Relaxed structures from a DFT study of the gas-phase silylation Rh(CH2CHCH2)3 + SiHCl3 → Rh(CH2CHCH2)2(SiCl3) + CH3CHCH2

They can include metastable forms and fragments. Learned potentials proposed many of the starting structures.

A free molecule (6 C, 3 Cl, 10 H, 1 Rh and 1 Si atoms, singlet), relaxed in ωB97X-D3(BJ):
21
pbc="F F F"
Rh 0.074 -0.106 -0.173
C 0.177 1.968 -0.619
H -0.306 2.774 -0.061
H 1.262 2.092 -0.732
C -0.571 1.323 -1.653
H -1.651 1.494 -1.699
C -0.016 0.24 -2.342
H -0.64 -0.373 -2.997
H 1.062 0.216 -2.545
C 1.103 -0.854 1.529
H 2.13 -0.555 1.284
H 0.831 -0.692 2.575
C 0.507 -1.959 0.845
H -0.355 -2.452 1.304
C 0.774 -2.162 -0.514
H 1.765 -1.92 -0.916
H 0.186 -2.883 -1.086
Cl -0.307 2.055 2.834
Si -1.167 0.748 1.489
Cl -2.02 -0.716 2.679
Cl -2.838 1.759 0.799

The products' complex (9 C, 3 Cl, 16 H, 1 Rh and 1 Si atoms, singlet), relaxed in ωB97X-D3(BJ):
30
pbc="F F F"
Rh -0.257 0.267 -0.053
C -1.05 1.388 1.605
H -0.375 1.432 2.464
H -1.523 2.348 1.377
C -1.813 0.19 1.413
H -2.811 0.224 0.969
C -1.13 -1.027 1.521
H -1.636 -1.943 1.205
H -0.316 -1.144 2.239
C -0.179 -1.47 -1.458
H -0.975 -2.172 -1.191
H -0.23 -1.056 -2.467
C 1.03 -1.483 -0.782
H 1.879 -0.998 -1.269
C 1.403 -2.515 0.251
H 2.01 -3.293 -0.243
H 0.518 -3.002 0.682
C -1.847 1.006 -1.584
H -2.849 1.288 -1.249
H -1.809 0.27 -2.386
C -0.795 1.908 -1.373
H -0.989 2.828 -0.812
C 0.568 1.543 -1.583
H 0.83 0.883 -2.416
H 1.329 2.291 -1.347
Cl 1.961 0.073 2.928
Si 1.681 0.866 1.019
H 2.01 -2.097 1.065
Cl 1.845 2.918 1.352
Cl 3.518 0.476 0.12
